Relaxed crystal structures

TlZnF3 (Pm-3m), relaxed in PBEsol:
{"group": "Pm-3m", "cell": {"a": 4.115}, "sites": [["Tl", "1a", 0, 0, 0], ["Zn", "1b", 0.5, 0.5, 0.5], ["F", "3c", 0, 0.5, 0.5]]}

Pb2ZnWO6 (R3), relaxed in HSE06:
{"group": "R3", "cell": {"a": 5.715, "c": 14.062}, "sites": [["Zn", "3a", 0, 0, 0.012], ["W", "3a", 0, 0, 0.4972], ["Pb", "3a", 0, 0, 0.2709], ["Pb", "3a", 0, 0, 0.7641], ["O", "9b", 0.2295, -0.1345, 0.0701], ["O", "9b", 0.793, 1.1398, 0.8965]]}

Zn3Hf4O9F4 (R3), relaxed in HSE06:
{"group": "R3", "cell": {"a": 9.845, "c": 8.427}, "sites": [["Hf", "3a", 0, 0, 0.982], ["Hf", "9b", 0.274, 0.2085, 0.3555], ["Zn", "9b", 0.7151, 0.8065, 0.6833], ["O", "9b", 0.249, 0.2415, 0.5939], ["O", "9b", 0.7557, 0.7997, 0.9119], ["O", "9b", 0.1804, 0.1628, 0.1187], ["F", "9b", 0.8235, 0.859, 0.3913], ["F", "3a", 0, 0, 0.7434]]}

Zn2Hf5O11F2 (P1), relaxed in HSE06:
{"group": "P1", "cell": {"a": 6.308, "b": 6.281, "c": 6.141, "alpha": 99.82, "beta": 102.25, "gamma": 101.63}, "sites": [["Hf", "1a", 0.982, 0.982, 0.982], ["Hf", "1a", 0.6317, 0.2858, 0.1499], ["Hf", "1a", 0.1659, 0.6044, 0.3039], ["Hf", "1a", 0.2704, 0.1275, 0.6215], ["Hf", "1a", 0.4234, 0.6607, 0.8669], ["Zn", "1a", 0.8718, 0.409, 0.7067], ["Zn", "1a", 0.7446, 0.826, 0.3975], ["O", "1a", 0.856, 0.5396, 0.41], ["O", "1a", 0.3641, 0.8354, 0.6119], ["O", "1a", 0.586, 0.3792, 0.8441], ["O", "1a", 0.6628, 0.9483, 0.0898], ["O", "1a", 0.1129, 0.6618, 0.9369], ["O", "1a", 0.9337, 0.0873, 0.6526], ["O", "1a", 0.2951, 0.118, 0.963], ["O", "1a", 0.9587, 0.2963, 0.1027], ["O", "1a", 0.0829, 0.9162, 0.3001], ["O", "1a", 0.2412, 0.4289, 0.5629], ["O", "1a", 0.4584, 0.5745, 0.2012], ["F", "1a", 0.5164, 0.1798, 0.419], ["F", "1a", 0.729, 0.7336, 0.7438]]}

Zn2Hf3Ta2O13 (P1), relaxed in HSE06:
{"group": "P1", "cell": {"a": 6.078, "b": 6.25, "c": 6.077, "alpha": 99.58, "beta": 99.56, "gamma": 100.45}, "sites": [["Ta", "1a", 0.975, 0.975, 0.975], ["Ta", "1a", 0.6184, 0.2901, 0.148], ["Hf", "1a", 0.1524, 0.6174, 0.2875], ["Hf", "1a", 0.2799, 0.1395, 0.6049], ["Hf", "1a", 0.4433, 0.6625, 0.8548], ["Zn", "1a", 0.8691, 0.4247, 0.6853], ["Zn", "1a", 0.7042, 0.8445, 0.4512], ["O", "1a", 0.8259, 0.57, 0.3531], ["O", "1a", 0.3879, 0.8365, 0.5722], ["O", "1a", 0.5792, 0.3643, 0.8306], ["O", "1a", 0.6549, 0.961, 0.0706], ["O", "1a", 0.1282, 0.6966, 0.9556], ["O", "1a", 0.9313, 0.0963, 0.6733], ["O", "1a", 0.2886, 0.1126, 0.9508], ["O", "1a", 0.9493, 0.2905, 0.1129], ["O", "1a", 0.0798, 0.9447, 0.2952], ["O", "1a", 0.2056, 0.4443, 0.5759], ["O", "1a", 0.4329, 0.542, 0.1638], ["O", "1a", 0.5282, 0.2103, 0.4058], ["O", "1a", 0.7609, 0.7261, 0.7609]]}

Zn2Hf3Ta2O13 (P1), no spin, relaxed in HSE06:
{"group": "P1", "cell": {"a": 6.114, "b": 6.138, "c": 6.297, "alpha": 101.42, "beta": 100.64, "gamma": 100.96}, "sites": [["Ta", "1a", 0.98, 0.98, 0.98], ["Ta", "1a", 0.6137, 0.2955, 0.1258], ["Zn", "1a", 0.1516, 0.5618, 0.3017], ["Zn", "1a", 0.2706, 0.1003, 0.5413], ["Hf", "1a", 0.4283, 0.648, 0.8202], ["Hf", "1a", 0.8739, 0.4009, 0.6832], ["Hf", "1a", 0.7024, 0.8365, 0.435], ["O", "1a", 0.829, 0.538, 0.3872], ["O", "1a", 0.3808, 0.8159, 0.5272], ["O", "1a", 0.5521, 0.3315, 0.8048], ["O", "1a", 0.6389, 0.9845, -0.0153], ["O", "1a", 0.1275, 0.7196, 0.885], ["O", "1a", 0.955, 0.0726, 0.6877], ["O", "1a", 0.2921, 0.1595, 1.0869], ["O", "1a", 0.9391, 0.3358, 0.0463], ["O", "1a", -0.0227, 0.9171, 0.2652], ["O", "1a", 0.1858, 0.3997, 0.5684], ["O", "1a", 0.4914, 0.5965, 0.1431], ["O", "1a", 0.647, 0.1595, 0.4008], ["O", "1a", 0.7378, 0.7009, 0.7307]]}

Pb2ZnTeO6 (R3), relaxed in HSE06:
{"group": "R3", "cell": {"a": 5.696, "c": 13.959}, "sites": [["Zn", "3a", 0, 0, 0.003], ["Te", "3a", 0, 0, 0.4929], ["Pb", "3a", 0, 0, 0.2611], ["Pb", "3a", 0, 0, 0.7622], ["O", "9b", 0.2184, 0.8577, 0.0736], ["O", "9b", 0.7954, 0.1376, 0.8996]]}

Zn2Hf3Ta2O13 (P1), relaxed in HSE06:
{"group": "P1", "cell": {"a": 6.091, "b": 6.124, "c": 6.178, "alpha": 100.06, "beta": 99.76, "gamma": 100.13}, "sites": [["Ta", "1a", 0.98, 0.98, 0.98], ["Ta", "1a", 0.6122, 0.2951, 0.1466], ["Hf", "1a", 0.1443, 0.6179, 0.2973], ["Zn", "1a", 0.2991, 0.1532, 0.5541], ["Hf", "1a", 0.4299, 0.6583, 0.8434], ["Zn", "1a", 0.8661, 0.4228, 0.6963], ["Hf", "1a", 0.7087, 0.877, 0.4444], ["O", "1a", 0.8185, 0.5743, 0.3542], ["O", "1a", 0.3899, 0.8501, 0.5716], ["O", "1a", 0.5714, 0.3739, 0.8473], ["O", "1a", 0.6518, 0.9493, 1.0661], ["O", "1a", 0.1151, 0.6889, 0.9561], ["O", "1a", 0.9322, 0.1087, 0.7064], ["O", "1a", 0.2916, 0.1224, 0.031], ["O", "1a", 0.939, 0.293, 0.1197], ["O", "1a", 0.0354, 0.9366, 0.3095], ["O", "1a", 0.2044, 0.4458, 0.5653], ["O", "1a", 0.4411, 0.5719, 0.1875], ["O", "1a", 0.5989, 0.1929, 0.4263], ["O", "1a", 0.7513, 0.7283, 0.7323]]}

Zn2Hf3Ta2O13 (P-1), relaxed in HSE06:
{"group": "P-1", "cell": {"a": 5.682, "b": 5.231, "c": 10.49, "alpha": 89.44, "beta": 105.15, "gamma": 108.67}, "sites": [["Hf", "1a", 0, 0, 0], ["Hf", "2i", 0.4658, 0.7446, 0.0869], ["Ta", "2i", 0.2297, 0.3726, 0.5457], ["Zn", "2i", 0.7081, 0.0965, 0.6502], ["O", "2i", 0.276, 0.3657, 0.0066], ["O", "2i", 0.7418, 0.1102, 0.0789], ["O", "2i", 0.2344, 0.8956, 0.1661], ["O", "2i", 0.6037, 0.6638, 0.2825], ["O", "2i", 0.0663, 0.5722, 0.4003], ["O", "2i", 0.4534, 0.2609, 0.4514], ["O", "1b", 0, 0, 0.5]]}

Mg2Hf3Ta2O13 (P-1), no spin, relaxed in HSE06:
{"group": "P-1", "cell": {"a": 5.569, "b": 5.179, "c": 10.347, "alpha": 92.13, "beta": 102.38, "gamma": 107.3}, "sites": [["Hf", "1a", 0, 0, 0], ["Hf", "2i", 0.4588, 0.7504, 0.087], ["Ta", "2i", 0.229, 0.3777, 0.55], ["Mg", "2i", 0.681, 0.1289, 0.6441], ["O", "2i", 0.2767, 0.3654, 0.0116], ["O", "2i", 0.7332, 0.118, 0.081], ["O", "2i", 0.2166, 0.8982, 0.1686], ["O", "2i", 0.5856, 0.6939, 0.2905], ["O", "2i", 0.0416, 0.5346, 0.387], ["O", "2i", 0.4855, 0.2597, 0.455], ["O", "1b", 0, 0, 0.5]]}
